Relaxed point defects in HgMg3Se4 (Pmn21)

Each is one defect in a periodic cell, named by the atoms that it adds and removes. Nearby atoms may have rearranged, and its site needn't be the most stable one. Unless it was free, the lattice is the bulk crystal's, which may come from another functional.

One Se vacancy (Hg6Mg18Se23, charge +2), relaxed in r2SCAN+rVV10:
47
Lattice="0 7.3288 -6.8954 8.4624 0 -6.8954 -8.4624 -7.3288 -6.8954" pbc="T T T"
Se -0.004 -1.222 -17.948
Se -2.224 -2.408 -14.751
Se -4.195 1.191 -14.685
Se 4.278 1.234 -14.564
Se 6.217 4.816 -14.642
Se -0.041 -6.045 -14.429
Mg -2.249 -4.792 -13.821
Mg -4.221 -1.163 -13.736
Hg 0.025 -1.84 -13.631
Mg 2.606 2.769 -13.565
Mg 0.006 -6.111 -11.617
Se -2.11 -4.81 -11.251
Se 2.148 -4.813 -11.34
Se 4.187 5.954 -11.275
Se -4.202 -1.313 -11.207
Se 4.234 -1.317 -11.198
Se 6.425 2.435 -11.186
Se -2.031 2.458 -11.202
Se 2.036 2.468 -11.173
Se 0.004 -1.252 -11.099
Hg -4.276 -6.183 -10.517
Mg -6.332 -2.444 -10.407
Mg 0.001 1.185 -10.357
Mg 6.326 4.872 -10.427
Mg -2.113 -2.45 -10.295
Mg 2.127 -2.462 -10.343
Hg -4.243 1.176 -10.339
Hg 4.242 1.192 -10.292
Mg 2.111 4.867 -10.263
Se -6.185 -2.435 -7.835
Se 2.095 -2.414 -7.788
Se 0.016 1.291 -7.808
Se -2.122 -2.381 -7.745
Se 2.241 4.841 -7.715
Se 4.179 1.235 -7.639
Mg -6.256 -4.869 -7.029
Mg 4.189 -1.188 -6.932
Mg -2.048 2.412 -6.86
Mg -4.192 -1.159 -6.838
Mg 2.077 2.437 -6.843
Hg -0.014 5.834 -6.837
Mg -2.572 -4.594 -6.717
Hg 0.015 -1.096 -6.654
Se 1.979 2.454 -4.276
Se -0.006 -1.209 -4.04
Mg -2.134 -2.465 -3.402
Mg -0.035 1.226 -3.271

One Se vacancy (Hg6Mg18Se23, charge -2), loosely relaxed in r2SCAN+rVV10:
47
Lattice="0 7.3288 -6.8954 8.4624 0 -6.8954 -8.4624 -7.3288 -6.8954" pbc="T T T"
Se 0 -1.358 -18.077
Mg 0.02 1.083 -17.456
Hg 0.001 -0.019 -14.919
Se 6.175 4.76 -14.727
Se 0.075 -6.057 -14.64
Se -2.029 -2.39 -14.603
Se 2.054 -2.431 -14.62
Se -4.019 1.269 -14.467
Se 3.98 1.199 -14.381
Mg -2.016 -4.803 -13.774
Mg -4.114 -1.225 -13.763
Mg -1.653 2.371 -13.733
Mg 1.598 2.354 -13.723
Se -0.009 -1.185 -11.263
Se -2.005 -4.852 -11.174
Se 2.036 -4.863 -11.208
Se -4.237 -1.319 -11.179
Se 4.209 -1.341 -11.199
Se -2.088 2.405 -11.18
Se 2.014 2.439 -11.175
Se 6.422 2.444 -11.201
Se 4.246 5.995 -11.217
Mg 2.002 -2.404 -10.364
Mg -2.03 -2.375 -10.34
Mg -0.033 1.138 -10.319
Hg 4.199 1.205 -10.269
Mg 2.126 4.845 -10.344
Hg -4.188 -6.14 -10.235
Mg -6.318 -2.49 -10.25
Hg -4.256 1.221 -10.154
Mg 6.331 4.835 -10.234
Se -2.194 -2.524 -7.758
Se 2.134 -2.547 -7.77
Se 2.315 4.811 -7.803
Se -0.053 1.329 -7.731
Se 4.3 1.196 -7.554
Hg -0.007 5.943 -6.958
Mg -6.248 -4.835 -6.906
Mg -4.311 -1.308 -6.892
Mg 4.194 -1.277 -6.893
Hg -0.023 -1.232 -6.897
Mg -2.262 2.384 -6.874
Mg 2.138 2.427 -6.889
Se 2.088 2.434 -4.311
Se -0.011 -1.242 -4.166
Mg -2.152 -2.511 -3.478
Mg 0.015 1.211 -3.409

One Se vacancy (Hg6Mg18Se23, charge +1, atomic moments summing to 0.6 μB), relaxed in r2SCAN+rVV10:
47
Lattice="0 7.3288 -6.8954 8.4624 0 -6.8954 -8.4624 -7.3288 -6.8954" pbc="T T T"
Se -0.007 -1.2 -17.971
Se -2.333 -2.38 -14.842
Se -4.271 1.211 -14.658
Se 4.315 1.225 -14.559
Se 6.186 4.795 -14.649
Se -0.055 -6.081 -14.448
Mg -2.223 -4.708 -13.857
Mg -4.233 -1.158 -13.758
Mg 2.635 2.739 -13.55
Hg 0.004 -2.548 -13.44
Mg -0.001 -6.085 -11.664
Se -2.119 -4.78 -11.27
Se 2.15 -4.793 -11.342
Se 4.166 5.99 -11.31
Se -4.177 -1.307 -11.233
Se 4.226 -1.3 -11.186
Se 6.429 2.446 -11.19
Se -2.039 2.477 -11.19
Se 2.047 2.497 -11.155
Se -0.003 -1.165 -11.056
Hg -4.236 -6.154 -10.479
Mg 6.305 4.899 -10.456
Mg -6.316 -2.414 -10.411
Mg 2.07 -2.419 -10.364
Mg -2.066 -2.406 -10.289
Hg -4.274 1.174 -10.349
Mg 0 1.221 -10.318
Hg 4.246 1.212 -10.267
Mg 2.126 4.895 -10.253
Se -6.083 -2.384 -7.898
Se 2.103 -2.458 -7.797
Se 0.047 1.301 -7.766
Se -2.088 -2.405 -7.725
Se 2.225 4.841 -7.713
Se 4.208 1.236 -7.621
Mg -6.313 -4.762 -7.052
Mg 4.17 -1.192 -6.957
Mg -2.03 2.409 -6.855
Hg -0.037 5.84 -6.861
Mg -4.159 -1.169 -6.834
Mg 2.109 2.449 -6.825
Mg -2.609 -4.609 -6.705
Hg 0.042 -1.129 -6.668
Se 1.989 2.471 -4.269
Se -0.005 -1.199 -4.039
Mg -2.143 -2.452 -3.403
Mg -0.023 1.241 -3.284

One Mg vacancy (Hg6Mg17Se24, charge -2), relaxed in r2SCAN+rVV10:
47
Lattice="0 7.3288 -6.8954 8.4624 0 -6.8954 -8.4624 -7.3288 -6.8954" pbc="T T T"
Se 0.01 -1.234 -17.983
Mg 0.059 1.249 -17.265
Se -2.186 -2.444 -14.659
Se -0.015 1.314 -14.679
Se 6.301 4.854 -14.68
Se 0.102 -5.909 -14.639
Se 4.246 1.197 -14.523
Se -4.358 1.288 -14.428
Hg 0.181 -1.273 -13.898
Mg -2.045 -4.884 -13.823
Mg -4.229 -1.149 -13.793
Mg -2.183 2.384 -13.801
Mg 2.112 2.435 -13.814
Se 2.019 -4.856 -11.38
Se -2.055 -4.886 -11.237
Se -4.23 -1.305 -11.21
Se 4.219 -1.324 -11.247
Se -2.069 2.447 -11.211
Se 2.049 2.477 -11.233
Se 6.429 2.475 -11.226
Se 4.232 6.041 -11.228
Se 0.007 -1.224 -11.127
Mg -2.11 -2.466 -10.384
Mg 2.093 -2.543 -10.385
Mg -0.015 1.204 -10.362
Mg -6.332 -2.474 -10.283
Hg 4.244 1.188 -10.327
Hg -4.426 1.278 -10.347
Mg 2.133 4.887 -10.323
Mg 6.343 4.896 -10.321
Hg -4.186 -6.095 -10.09
Se -6.256 -2.653 -7.757
Se -2.185 -2.497 -7.799
Se 2.192 -2.477 -7.789
Se 0.018 1.298 -7.785
Se 2.17 4.866 -7.764
Se 4.247 1.223 -7.646
Mg -4.308 -1.286 -6.953
Hg -0.026 -1.245 -6.871
Mg 4.25 -1.23 -6.895
Mg -2.102 2.447 -6.901
Mg 2.13 2.471 -6.877
Hg -0.005 6.325 -6.91
Se 2.081 2.447 -4.339
Se -0.003 -1.211 -4.183
Mg -2.128 -2.475 -3.461
Mg 0.025 1.248 -3.358

One Mg vacancy (Hg6Mg17Se24, charge -1, atomic moments summing to 0.6 μB), relaxed in r2SCAN+rVV10:
47
Lattice="0 7.3288 -6.8954 8.4624 0 -6.8954 -8.4624 -7.3288 -6.8954" pbc="T T T"
Se 0.014 -1.229 -17.979
Mg 0.062 1.255 -17.275
Se -2.206 -2.418 -14.658
Se -0.003 1.277 -14.684
Se 6.301 4.863 -14.664
Se 0.085 -5.902 -14.642
Se 4.238 1.171 -14.536
Se -4.362 1.326 -14.448
Mg -2.069 -4.855 -13.799
Hg 0.12 -1.282 -13.849
Mg -4.268 -1.141 -13.774
Mg -2.161 2.397 -13.786
Mg 2.118 2.428 -13.801
Se 2.014 -4.847 -11.421
Se -2.056 -4.878 -11.225
Se -4.235 -1.286 -11.197
Se 4.22 -1.333 -11.231
Se -2.067 2.444 -11.207
Se 2.05 2.474 -11.229
Se 6.431 2.475 -11.218
Se 4.232 6.045 -11.222
Se 0.014 -1.23 -11.123
Mg -6.334 -2.507 -10.355
Mg -2.108 -2.458 -10.382
Mg 2.097 -2.545 -10.372
Mg -0.01 1.204 -10.357
Hg -4.421 1.311 -10.353
Hg 4.24 1.189 -10.335
Mg 2.132 4.884 -10.327
Mg 6.341 4.894 -10.329
Hg -4.188 -6.11 -10.122
Se -6.269 -2.636 -7.784
Se -2.156 -2.506 -7.802
Se 2.195 -2.488 -7.784
Se 0.014 1.294 -7.785
Se 2.163 4.872 -7.763
Se 4.26 1.229 -7.653
Mg -4.247 -1.309 -6.914
Hg -0.003 -1.232 -6.858
Mg 4.24 -1.217 -6.889
Mg -2.104 2.439 -6.893
Mg 2.131 2.461 -6.9
Hg -0.001 6.299 -6.903
Se 2.091 2.423 -4.358
Se -0.002 -1.213 -4.174
Mg -2.123 -2.476 -3.451
Mg 0.031 1.243 -3.386

One Hg vacancy (Hg5Mg18Se24, charge -2), relaxed in r2SCAN+rVV10:
47
Lattice="0 7.3288 -6.8954 8.4624 0 -6.8954 -8.4624 -7.3288 -6.8954" pbc="T T T"
Se -0.004 -1.222 -17.967
Mg 0 1.239 -17.132
Se 0.001 -6.02 -14.683
Se 6.301 4.869 -14.689
Se -2.064 -2.403 -14.624
Se 2.046 -2.407 -14.621
Se -0.002 1.177 -14.631
Se -4.245 1.21 -14.5
Se 4.236 1.214 -14.536
Mg -2.1 -4.767 -13.825
Mg -4.138 -1.281 -13.814
Mg -2.03 2.397 -13.839
Mg 2.028 2.394 -13.849
Se -2.04 -4.859 -11.233
Se 2.041 -4.859 -11.236
Se -4.243 -1.335 -11.224
Se 4.22 -1.322 -11.233
Se -0.009 -1.228 -11.215
Se -2.046 2.47 -11.233
Se 2.035 2.483 -11.242
Se 6.409 2.491 -11.234
Se 4.238 6.03 -11.221
Mg -2.044 -2.405 -10.371
Mg 2.019 -2.415 -10.38
Mg -0.01 1.121 -10.393
Hg -4.198 -6.081 -10.264
Hg -4.253 1.197 -10.343
Hg 4.208 1.202 -10.347
Mg 2.119 4.88 -10.346
Mg -6.338 -2.447 -10.222
Mg 6.335 4.884 -10.221
Se -2.219 -2.488 -7.782
Se 2.205 -2.487 -7.784
Se 0.006 1.31 -7.794
Se 2.188 4.861 -7.78
Se 4.253 1.221 -7.644
Mg -6.344 -4.773 -6.934
Mg -4.337 -1.28 -6.94
Hg -0.02 -1.254 -6.939
Mg 4.245 -1.228 -6.89
Mg -2.116 2.454 -6.912
Mg 2.124 2.455 -6.903
Hg 0.028 6.15 -6.803
Se 2.058 2.483 -4.335
Se -0.002 -1.212 -4.213
Mg -2.125 -2.459 -3.468
Mg -0.001 1.237 -3.45

One Hg vacancy (Hg5Mg18Se24, charge -1, atomic moments summing to 0.6 μB), relaxed in r2SCAN+rVV10:
47
Lattice="0 7.3288 -6.8954 8.4624 0 -6.8954 -8.4624 -7.3288 -6.8954" pbc="T T T"
Se 0.002 -1.232 -17.985
Mg 0.011 1.209 -17.171
Se -0.014 -6.025 -14.685
Se 2.062 -2.397 -14.657
Se 6.297 4.87 -14.683
Se -2.061 -2.406 -14.61
Se 0.02 1.192 -14.631
Se -4.267 1.236 -14.512
Se 4.249 1.22 -14.541
Mg -2.109 -4.803 -13.804
Mg -4.155 -1.241 -13.788
Mg -2.066 2.382 -13.8
Mg 2.078 2.412 -13.819
Se -2.034 -4.869 -11.215
Se 2.041 -4.855 -11.227
Se -4.239 -1.321 -11.216
Se 4.219 -1.319 -11.233
Se -0.031 -1.21 -11.238
Se -2.046 2.474 -11.222
Se 2.038 2.48 -11.234
Se 6.409 2.487 -11.227
Se 4.247 6.022 -11.213
Mg -2.061 -2.417 -10.377
Mg 2.029 -2.409 -10.395
Mg -0.01 1.146 -10.38
Hg -4.213 -6.096 -10.288
Mg -6.339 -2.454 -10.284
Hg -4.242 1.21 -10.339
Hg 4.214 1.205 -10.34
Mg 2.123 4.88 -10.345
Mg 6.354 4.878 -10.246
Se -2.219 -2.516 -7.791
Se 2.181 -2.483 -7.799
Se 0.005 1.303 -7.791
Se 2.211 4.862 -7.777
Se 4.247 1.217 -7.642
Mg -6.391 -4.795 -6.912
Mg -4.306 -1.245 -6.919
Hg -0.028 -1.239 -6.914
Mg 4.237 -1.233 -6.889
Mg -2.105 2.461 -6.903
Mg 2.124 2.452 -6.903
Hg 0.029 6.134 -6.833
Se 2.055 2.473 -4.335
Se -0.001 -1.22 -4.209
Mg -2.126 -2.452 -3.457
Mg -0.006 1.227 -3.455

One interstitial Se atom (Hg6Mg18Se25, charge -2), loosely relaxed in r2SCAN+rVV10:
49
Lattice="0 7.3288 -6.8954 8.4624 0 -6.8954 -8.4624 -7.3288 -6.8954" pbc="T T T"
Se 0.023 -1.168 -18.009
Se 2.552 2.161 -17.818
Mg 0.007 1.397 -17.453
Se -0.001 -6.128 -14.772
Se 0.003 1.342 -14.836
Se 2.203 -2.477 -14.688
Se -2.171 -2.422 -14.724
Se 6.246 4.838 -14.705
Se 4.377 1.145 -14.466
Se -4.381 1.205 -14.32
Mg 2.173 2.422 -14.017
Mg -2.121 2.408 -13.905
Mg -4.233 -1.277 -13.788
Hg 0.031 -1.098 -13.656
Mg -1.967 -4.825 -13.596
Se -0.002 -3.813 -12.118
Se 2.134 2.542 -11.4
Se -4.092 -1.574 -11.254
Se 4.126 -1.351 -11.272
Se -1.946 2.555 -11.333
Se 4.146 5.996 -11.284
Se 6.343 2.526 -11.194
Se -2.531 -5.223 -11.043
Se 0.004 -0.823 -10.974
Mg -1.864 -2.71 -10.586
Mg 1.907 -2.618 -10.594
Mg 2.08 4.876 -10.401
Mg 6.313 4.97 -10.367
Mg -6.328 -2.441 -10.332
Hg -3.789 0.882 -10.269
Hg 4.162 1.163 -10.333
Mg 0.1 1.537 -10.285
Hg -4.658 -6.211 -10.05
Se -2.145 -2.529 -7.952
Se 2.19 -2.472 -7.951
Se 2.177 4.804 -7.83
Se 0.051 1.33 -7.73
Se 4.328 1.253 -7.657
Hg 0.004 -1.318 -6.981
Mg -4.169 -1.308 -6.946
Mg 4.189 -1.206 -6.944
Mg 2.191 2.423 -6.879
Hg -0.004 6.085 -6.876
Mg -2.055 2.467 -6.842
Mg -6.511 -4.847 -6.594
Se 1.856 2.502 -4.358
Se -0.069 -1.251 -4.276
Mg -2.218 -2.444 -3.484
Mg -0.121 1.185 -3.502

One interstitial Se atom (Hg6Mg18Se25, charge -1, atomic moments summing to 0.6 μB), loosely relaxed in r2SCAN+rVV10:
49
Lattice="0 7.3288 -6.8954 8.4624 0 -6.8954 -8.4624 -7.3288 -6.8954" pbc="T T T"
Se 0.046 -1.198 -18.013
Se 2.515 2.234 -17.9
Mg 0.065 1.313 -17.393
Se -0.014 -6.136 -14.791
Se 0.011 1.345 -14.812
Se -2.183 -2.407 -14.728
Se 6.248 4.83 -14.706
Se 2.143 -2.511 -14.619
Se 4.337 1.135 -14.494
Se -4.348 1.232 -14.356
Mg 2.168 2.425 -13.96
Mg -2.097 2.433 -13.884
Mg -4.238 -1.255 -13.772
Mg -2.038 -4.849 -13.748
Hg -0.015 -1.095 -13.671
Se -0.214 -3.91 -12.029
Se 2.157 2.551 -11.373
Se 4.166 -1.351 -11.259
Se -1.915 2.542 -11.321
Se 4.183 6.007 -11.295
Se -4.134 -1.506 -11.229
Se 6.377 2.526 -11.214
Se -2.487 -5.206 -11.13
Se 0.054 -0.874 -11
Mg -1.926 -2.611 -10.524
Mg 1.978 -2.577 -10.501
Hg 4.204 1.163 -10.37
Mg 2.096 4.89 -10.396
Mg 6.342 4.957 -10.373
Mg -6.327 -2.458 -10.283
Hg -3.807 0.966 -10.277
Mg 0.134 1.5 -10.288
Hg -4.661 -6.312 -10.041
Se -2.163 -2.515 -7.926
Se 2.184 -2.479 -7.901
Se 2.189 4.83 -7.829
Se 4.284 1.243 -7.695
Se 0.043 1.334 -7.736
Hg -0.004 -1.281 -6.976
Mg 4.201 -1.202 -6.969
Mg -4.203 -1.316 -6.926
Mg 2.18 2.445 -6.895
Mg -2.082 2.451 -6.864
Hg -0.011 6.064 -6.89
Mg -6.549 -4.891 -6.649
Se -0.041 -1.242 -4.277
Se 1.949 2.494 -4.35
Mg -2.175 -2.443 -3.48
Mg -0.078 1.195 -3.532

One interstitial Mg atom (Hg6Mg19Se24, charge +2), relaxed in r2SCAN+rVV10:
49
Lattice="0 7.3288 -6.8954 8.4624 0 -6.8954 -8.4624 -7.3288 -6.8954" pbc="T T T"
Se -0.002 -1.266 -17.94
Mg 0.008 1.177 -17.331
Se 0.032 1.494 -14.789
Se -4.004 1.074 -14.682
Se 6.311 4.859 -14.652
Se 0.038 -5.965 -14.564
Se -2.042 -2.576 -14.565
Se 2.093 -2.562 -14.556
Se 4.204 1.212 -14.494
Mg -2.325 -5.092 -13.937
Hg 0.001 -0.858 -13.9
Mg -4.165 -1.319 -13.764
Mg -2.102 2.523 -13.808
Mg 2.145 2.509 -13.758
Mg 0.019 -3.615 -12.712
Se -1.998 -4.827 -11.365
Se 2.019 -4.826 -11.359
Se -2.039 2.462 -11.257
Se 4.26 -1.358 -11.22
Se -4.296 -1.299 -11.204
Se -0.015 -1.338 -11.176
Se 2.006 2.432 -11.225
Se 6.406 2.422 -11.169
Se 4.277 5.903 -11.238
Hg -4.408 -6.292 -10.446
Hg 4.184 1.161 -10.398
Mg -6.366 -2.465 -10.254
Mg -2.215 -2.465 -10.312
Mg 2.185 -2.463 -10.292
Mg -0.022 1.168 -10.347
Mg 2.122 4.83 -10.325
Mg 6.38 4.81 -10.276
Hg -4.03 1.131 -10.2
Se 2.121 -2.462 -7.764
Se -2.203 -2.429 -7.784
Se -0.072 1.286 -7.801
Se 2.212 4.854 -7.763
Se 4.047 1.119 -7.705
Mg -6.062 -5.083 -7.02
Mg -4.265 -1.251 -6.864
Mg 4.214 -1.294 -6.912
Mg 2.019 2.45 -6.909
Hg -0.024 -1.168 -6.783
Mg -2.125 2.458 -6.844
Hg 0.032 6.07 -6.826
Se 2.041 2.49 -4.323
Se 0.029 -1.22 -4.135
Mg -2.083 -2.463 -3.414
Mg 0.001 1.218 -3.385

One interstitial Mg atom (Hg6Mg19Se24, charge +1, atomic moments summing to 0.6 μB), relaxed in r2SCAN+rVV10:
49
Lattice="0 7.3288 -6.8954 8.4624 0 -6.8954 -8.4624 -7.3288 -6.8954" pbc="T T T"
Se 0.006 -1.26 -17.937
Mg 0.001 1.226 -17.431
Se 0.007 1.956 -15.006
Se 0.041 -6.03 -14.601
Se -2.044 -2.64 -14.6
Se 2.109 -2.65 -14.605
Se -3.973 1.019 -14.628
Se 6.322 4.822 -14.65
Se 4.157 1.203 -14.523
Mg -2.293 -5.099 -13.971
Hg -0.004 -0.483 -13.964
Mg -2.123 2.543 -13.76
Mg -4.124 -1.396 -13.743
Mg 2.131 2.53 -13.746
Mg 0.041 -3.22 -12.945
Se -2.021 -4.808 -11.419
Se 2.037 -4.821 -11.419
Se 4.208 -1.4 -11.18
Se -4.268 -1.349 -11.183
Se -2.049 2.406 -11.213
Se 1.991 2.399 -11.209
Se 6.411 2.385 -11.197
Se 4.289 5.919 -11.17
Se -0.014 -1.422 -10.99
Hg -4.224 -6.205 -10.409
Hg 4.187 1.13 -10.39
Mg -6.363 -2.513 -10.282
Mg -0.029 1.092 -10.334
Hg -4.208 1.156 -10.283
Mg 2.126 4.809 -10.318
Mg 6.393 4.775 -10.28
Mg -2.195 -2.511 -10.211
Mg 2.151 -2.533 -10.18
Se -0.065 1.253 -7.782
Se -2.304 -2.393 -7.686
Se 2.213 -2.41 -7.658
Se 4.07 1.095 -7.698
Se 2.229 4.804 -7.75
Mg -6.07 -5.12 -7.069
Mg -2.148 2.405 -6.876
Mg 2.032 2.401 -6.887
Mg 4.3 -1.276 -6.827
Mg -4.388 -1.243 -6.823
Hg -0.044 -1.239 -6.816
Hg 0.054 6.031 -6.828
Se 2.069 2.421 -4.309
Se 0.015 -1.272 -4.136
Mg -2.106 -2.501 -3.423
Mg 0.009 1.166 -3.403

One interstitial Hg atom (Hg7Mg18Se24, charge +2), loosely relaxed in r2SCAN+rVV10:
49
Lattice="0 7.3288 -6.8954 8.4624 0 -6.8954 -8.4624 -7.3288 -6.8954" pbc="T T T"
Se -0.098 -1.148 -17.929
Mg 0.088 1.361 -17.404
Se -2.395 -2.632 -14.815
Hg -0.92 -0.655 -14.807
Se 0.123 1.577 -14.79
Se 0.145 -6.015 -14.637
Se -3.994 1.156 -14.56
Se 4.315 1.197 -14.551
Se 6.242 4.843 -14.636
Mg -1.992 -4.987 -13.772
Mg -4.324 -1.245 -13.769
Mg -2.041 2.58 -13.734
Mg 2.319 2.413 -13.62
Hg 1.009 -1.842 -12.913
Se -2.025 -4.807 -11.254
Se 2.173 -4.767 -11.288
Se -4.259 -1.272 -11.225
Se 4.185 -1.322 -11.202
Se 6.462 2.395 -11.241
Se -1.98 2.48 -11.198
Se 4.155 6.05 -11.194
Se 2.135 2.441 -11.118
Se 0.037 -1.256 -10.741
Mg -6.422 -2.401 -10.49
Mg 6.24 4.801 -10.531
Hg -4.185 -6.109 -10.345
Mg -2.221 -2.476 -10.311
Hg -4.156 1.23 -10.316
Mg 0.061 1.304 -10.253
Mg 2.092 4.86 -10.273
Hg 4.322 1.169 -10.239
Mg 2.246 -2.52 -10.046
Se -6.024 -2.58 -7.883
Se -2.074 -2.411 -7.777
Se 0.075 1.29 -7.717
Se 2.116 4.836 -7.704
Se 2.217 -2.529 -7.559
Se 4.306 1.235 -7.597
Mg -6.124 -5.007 -6.94
Mg -4.056 -1.196 -6.854
Mg -2.041 2.429 -6.895
Hg -0.073 6.113 -6.91
Mg 4.248 -1.19 -6.834
Mg 2.173 2.434 -6.839
Hg 0.07 -1.166 -6.722
Se 2.093 2.485 -4.281
Se -0.019 -1.234 -4.093
Mg -2.146 -2.447 -3.409
Mg 0.053 1.215 -3.414

One interstitial Hg atom (Hg7Mg18Se24, charge +1, atomic moments summing to 0.6 μB), relaxed in r2SCAN+rVV10:
49
Lattice="0 7.3288 -6.8954 8.4624 0 -6.8954 -8.4624 -7.3288 -6.8954" pbc="T T T"
Se -0.037 -1.172 -17.903
Mg 0.054 1.358 -17.428
Se -2.552 -2.658 -14.936
Se 0.034 1.738 -14.884
Hg -0.897 -0.67 -14.754
Se 0.106 -5.996 -14.63
Se 6.278 4.845 -14.627
Se -4.009 1.141 -14.549
Se 4.271 1.215 -14.522
Mg -2.052 -4.909 -13.838
Mg -4.326 -1.259 -13.771
Mg 2.207 2.415 -13.681
Mg -2.077 2.592 -13.708
Hg 0.844 -1.81 -13.012
Se -2.041 -4.78 -11.306
Se 2.184 -4.821 -11.283
Se -4.205 -1.3 -11.231
Se 4.241 -1.335 -11.152
Se -1.97 2.446 -11.168
Se 2.109 2.433 -11.154
Se 6.467 2.389 -11.246
Se 4.174 6.076 -11.229
Se 0.095 -1.293 -10.617
Mg 6.26 4.818 -10.568
Mg -6.344 -2.421 -10.388
Hg -4.165 -6.083 -10.329
Mg -2.159 -2.471 -10.252
Hg -4.164 1.188 -10.291
Hg 4.299 1.187 -10.258
Mg 2.133 4.852 -10.294
Mg 0.073 1.245 -10.231
Mg 2.266 -2.554 -10.085
Se -5.88 -2.651 -7.86
Se -2.093 -2.379 -7.709
Se 0.064 1.308 -7.694
Se 2.101 4.845 -7.722
Se 2.269 -2.515 -7.58
Se 4.271 1.225 -7.611
Mg -6.14 -5.011 -6.933
Mg 4.276 -1.186 -6.858
Mg -2.065 2.428 -6.892
Hg -0.045 6.129 -6.858
Mg -4.08 -1.172 -6.793
Hg 0.104 -1.19 -6.768
Mg 2.164 2.451 -6.834
Se 2.093 2.486 -4.281
Se 0.024 -1.236 -4.107
Mg -2.087 -2.466 -3.4
Mg 0.061 1.208 -3.409

Se in place of one Mg atom (Hg6Mg17Se25, charge +2), relaxed in r2SCAN+rVV10:
48
Lattice="0 7.3288 -6.8954 8.4624 0 -6.8954 -8.4624 -7.3288 -6.8954" pbc="T T T"
Se -0.002 -1.25 -18.061
Se -0.036 1.283 -17.273
Se -0.006 1.25 -14.758
Se -2.221 -2.468 -14.657
Se 6.241 4.866 -14.671
Se 0.006 -5.991 -14.635
Se 2.247 -2.473 -14.622
Se -4.241 1.243 -14.491
Se 4.267 1.244 -14.519
Mg -2.15 2.538 -13.853
Mg 2.171 2.52 -13.862
Mg -2.129 -4.896 -13.822
Mg -4.253 -1.199 -13.771
Hg 0.007 -1.471 -13.735
Se -1.986 2.521 -11.294
Se 2.043 2.463 -11.312
Se -4.207 -1.322 -11.224
Se 4.226 -1.304 -11.207
Se 6.408 2.513 -11.197
Se 4.204 6.028 -11.249
Se -2.18 -4.9 -11.146
Se 2.154 -4.882 -11.122
Se -0.007 -1.183 -11.118
Mg 2.099 4.848 -10.383
Mg -6.302 -2.397 -10.268
Mg -2.088 -2.396 -10.307
Mg 2.102 -2.368 -10.312
Hg 4.219 1.232 -10.344
Mg 0.026 1.261 -10.336
Mg 6.284 4.897 -10.317
Hg -4.558 -6.253 -10.209
Hg -3.908 1.097 -10.223
Se -2.142 -2.407 -7.78
Se 2.147 -2.421 -7.778
Se -0.005 1.335 -7.789
Se 2.208 4.859 -7.808
Se 4.217 1.254 -7.656
Hg -0.002 6.087 -7.11
Mg -6.362 -4.878 -6.858
Mg 4.207 -1.177 -6.92
Mg -2.08 2.482 -6.857
Mg 2.102 2.466 -6.913
Mg -4.179 -1.185 -6.848
Hg 0.017 -1.137 -6.791
Se 2.011 2.577 -4.34
Se 0.004 -1.173 -4.145
Mg -2.118 -2.417 -3.439
Mg -0.015 1.276 -3.422

Se in place of one Mg atom (Hg6Mg17Se25, charge -2), loosely relaxed in r2SCAN+rVV10:
48
Lattice="0 7.3288 -6.8954 8.4624 0 -6.8954 -8.4624 -7.3288 -6.8954" pbc="T T T"
Se 0.066 -1.106 -17.845
Se 0.018 1.324 -14.847
Se 0.061 -6.168 -14.724
Se 6.354 4.849 -14.679
Se -2.083 -2.494 -14.628
Se 2.179 -2.512 -14.649
Se 4.264 1.207 -14.5
Se -4.215 1.141 -14.34
Mg -1.994 2.388 -13.781
Mg 2.066 2.395 -13.847
Mg -1.887 -4.882 -13.652
Mg -4.155 -1.344 -13.668
Hg 0.053 -1.007 -13.747
Se -3.228 -4.55 -11.411
Se -0.724 -4.709 -11.267
Se 4.295 -1.3 -11.265
Se 2.078 2.488 -11.256
Se 2.095 -4.811 -11.224
Se -2.04 2.482 -11.207
Se 6.392 2.472 -11.224
Se 4.283 5.887 -11.217
Se -4.159 -1.294 -11.108
Se 0.103 -1.071 -11.048
Mg -1.909 -2.535 -10.394
Mg 2.164 -2.436 -10.392
Mg -6.359 -2.481 -10.334
Hg -4.311 1.194 -10.326
Hg 4.215 1.193 -10.287
Mg 0.027 1.323 -10.299
Mg 2.149 4.84 -10.288
Mg 6.503 4.877 -10.297
Hg -4.356 -6.429 -10.025
Se -2.151 -2.524 -7.812
Se 2.249 -2.489 -7.8
Se 0.061 1.309 -7.732
Se 2.237 4.797 -7.727
Se 4.356 1.195 -7.647
Mg -4.213 -1.267 -6.949
Hg 0.025 -1.271 -6.943
Mg 4.294 -1.243 -6.898
Mg -2.087 2.449 -6.89
Mg -6.387 -4.901 -6.85
Mg 2.227 2.395 -6.812
Hg 0.062 6.041 -6.597
Se 1.935 2.415 -4.281
Se 0.046 -1.274 -4.231
Mg -2.085 -2.46 -3.451
Mg -0.076 1.161 -3.461
